Relaxed surfaces of IrTaO4 (P-421m)

Miller indices refer to the conventional cell with roughly a = 4.7 Å, c = 6.1 Å. A slab's termination, or an adsorbate's site, needn't be the most stable one. Unless it was free, the lattice is the bulk crystal's, which may come from another functional.

A (110) slab (8 Ir, 32 O and 8 Ta atoms), relaxed in r2SCAN:
48
Lattice="5.9719 0 0 0 6.744 0 0 0 27.7952" pbc="T T F"
O 5.28 1.686 7.317
O 2.321 1.686 7.547
Ta 3.896 1.686 8.52
O 3.702 3.78 8.733
O 3.702 6.336 8.733
Ir 0.746 1.686 8.775
O 0.877 3.689 8.753
O 0.877 6.427 8.753
Ir 5.321 5.058 8.9
Ta 2.205 5.058 9.086
O 5.107 1.686 10.1
O 2.272 1.686 10.164
O 5.082 5.058 10.843
O 2.207 5.058 10.948
Ta 2.125 1.686 12.044
Ir 5.22 1.686 12.099
O 0.768 0.309 12.182
O 3.653 0.327 12.21
O 3.653 3.045 12.21
O 0.768 3.063 12.182
Ir 0.645 5.058 12.25
Ta 3.824 5.058 12.362
O 2.241 5.058 13.542
O 5.159 5.058 13.691
O 5.159 1.686 14.104
O 2.241 1.686 14.253
Ta 3.824 1.686 15.433
Ir 0.645 1.686 15.546
O 0.768 3.681 15.613
O 3.653 3.699 15.586
O 0.768 6.435 15.613
O 3.653 6.417 15.586
Ir 5.22 5.058 15.696
Ta 2.125 5.058 15.751
O 2.207 1.686 16.847
O 5.082 1.686 16.952
O 2.272 5.058 17.631
O 5.107 5.058 17.695
Ta 2.205 1.686 18.709
Ir 5.321 1.686 18.895
O 0.877 0.317 19.043
O 0.877 3.055 19.043
Ir 0.746 5.058 19.02
O 3.702 0.408 19.062
O 3.702 2.964 19.062
Ta 3.896 5.058 19.275
O 2.321 5.058 20.248
O 5.28 5.058 20.479

A (211) slab (12 Ir, 48 O and 12 Ta atoms), relaxed in r2SCAN with the first 29 atoms held:
72
Lattice="7.6423 0 0 -1.6909 8.8479 0 0 0 27.425" pbc="T T F"
O 3.156 0.977 11.467
O -1.193 8.754 11.608
Ir -0.551 6.796 11.74
O 0.022 4.822 11.837
O 4.906 3.881 11.941
Ta 1.509 1.555 12.263
O 3.859 8.194 12.556
Ta 1.67 5.302 12.696
O 1.249 7.174 12.665
O 2.296 3.355 12.822
O -0.295 2.26 12.933
Ir 3.73 0.061 13.219
O 6.132 6.686 13.475
O 3.474 5.615 13.617
Ir 4.116 3.657 13.749
O 4.689 1.683 13.846
O 1.93 0.742 13.95
Ta 4.484 7.264 14.271
O 0.883 5.055 14.564
Ta 6.337 2.163 14.705
O 5.915 4.036 14.673
O 6.962 0.216 14.83
O 2.681 7.969 14.941
Ir -0.937 5.771 15.227
O 3.156 3.547 15.484
O 0.498 2.476 15.625
Ir 1.14 0.518 15.757
O 0.022 7.392 15.854
O 4.906 6.451 15.958
O 0.539 2.494 7.407
O 1.444 7.37 7.502
O -1.102 6.095 7.792
Ir -0.3 4.273 7.905
O 1.529 4.642 8.28
Ta -0.229 7.63 8.327
O 3.861 5.681 8.645
O 2.308 0.815 8.71
Ta 1.677 2.626 8.86
O 5.709 8.555 8.949
Ir 2.058 6.326 9.183
O 3.564 3.035 9.394
O 6.152 4.065 9.423
Ir 4.089 1.074 9.749
O 2.952 7.951 9.9
O 0.317 7.039 9.993
Ta 4.48 4.791 10.143
O 0.834 2.51 10.55
Ta 4.709 8.444 10.547
O 5.888 1.464 10.647
O 5.3 6.494 10.824
O 2.674 5.315 10.913
Ir 6.661 3.202 11.228
Ta 1.592 4.083 16.379
O 5.611 1.954 16.579
O 2.957 0.913 16.655
Ta 1.616 7.854 16.831
O -0.273 4.826 16.94
O 2.323 5.913 16.913
Ir 3.756 2.631 17.224
O 0.162 0.356 17.524
O 3.435 8.173 17.661
Ir 4.263 6.353 17.752
O 4.687 4.331 17.94
O 1.944 3.283 18.005
O 0.504 7.512 18.351
Ta 6.129 0.984 18.457
Ta 6.447 4.434 18.571
O 4.425 1.65 18.815
Ir -1.351 7.551 18.811
O 6.892 2.726 19.122
O -1.03 5.801 19.798
O 4.992 8.601 19.814

A (111) slab (16 Ir, 64 O and 16 Ta atoms), relaxed in r2SCAN with the first 36 atoms held:
96
Lattice="6.744 0 0 0 13.7162 0 0 0 26.339" pbc="T T F"
Ir 5.058 3.327 11.08
O 0.296 3.421 11.133
O 3.076 3.421 11.133
Ir 1.686 10.185 11.08
O 3.668 10.279 11.133
O 6.448 10.279 11.133
O 5.058 1.322 11.543
O 1.686 8.18 11.543
Ta 1.686 4.574 11.784
Ta 5.058 11.432 11.784
O 1.686 1.03 12.059
O 5.058 7.888 12.059
O 0.351 5.928 12.548
O 3.021 5.928 12.548
O 3.723 12.786 12.548
O 6.393 12.786 12.548
Ta 5.058 6.052 12.618
Ta 1.686 12.911 12.618
O 5.058 4.042 13.016
O 1.686 10.901 13.016
Ir 5.058 0.441 13.323
Ir 1.686 7.299 13.323
O 1.686 3.697 13.628
O 5.058 10.555 13.628
Ir 1.686 1.669 14.016
Ir 5.058 8.527 14.016
O 3.668 1.763 14.069
O 6.448 1.763 14.069
O 0.296 8.622 14.069
O 3.076 8.622 14.069
O 5.058 6.522 14.479
O 1.686 13.38 14.479
Ta 5.058 2.916 14.72
Ta 1.686 9.774 14.72
O 1.686 6.231 14.996
O 5.058 13.089 14.996
O 6.317 5.645 7.143
O 0.427 12.503 7.143
O 4.888 0.081 7.756
O 1.856 6.939 7.756
O 4.092 4.953 8.043
O 2.652 11.811 8.043
Ir 5.819 3.914 8.073
Ir 0.925 10.772 8.073
Ir 1.1 5.235 8.336
Ir 5.644 12.093 8.336
O 1.055 3.259 8.575
O 5.689 10.117 8.575
Ta 5.253 6.196 8.899
Ta 1.491 13.054 8.899
O 4.958 2.592 9.188
O 1.786 9.45 9.188
O 2.844 0.753 9.386
O 3.9 7.611 9.386
Ta 4.936 0.672 9.537
O 0.23 0.852 9.523
Ta 1.808 7.53 9.537
O 6.514 7.71 9.523
O 2.044 5.639 10.156
O 4.7 12.497 10.156
Ir 1.575 2.181 10.273
Ir 5.169 9.039 10.273
O 5.13 5.374 10.671
O 1.614 12.233 10.671
O 3.695 4.197 15.473
O 6.424 4.195 15.474
O 0.32 11.054 15.474
O 3.049 11.055 15.473
Ta 1.687 4.449 15.645
Ta 5.057 11.307 15.645
O 1.686 2.379 15.958
O 5.058 9.237 15.958
Ir 5.06 5.526 16.294
Ir 1.684 12.384 16.294
O 5.059 1.947 16.536
O 1.685 8.805 16.536
Ir 1.687 6.774 16.985
Ir 5.057 13.633 16.985
O 0.383 0.016 17.054
O 2.987 0.016 17.054
O 3.757 6.874 17.054
O 6.361 6.875 17.054
O 1.688 4.796 17.472
O 5.056 11.654 17.472
Ta 1.686 1.494 17.629
Ta 5.058 8.352 17.629
O 5.059 4.307 17.848
O 1.685 11.166 17.848
Ta 5.058 2.515 18.345
Ta 1.686 9.373 18.345
O 0.278 2.311 18.579
O 3.093 2.313 18.578
O 3.651 9.171 18.578
O 6.466 9.17 18.579
O 5.057 0.585 18.808
O 1.687 7.443 18.808
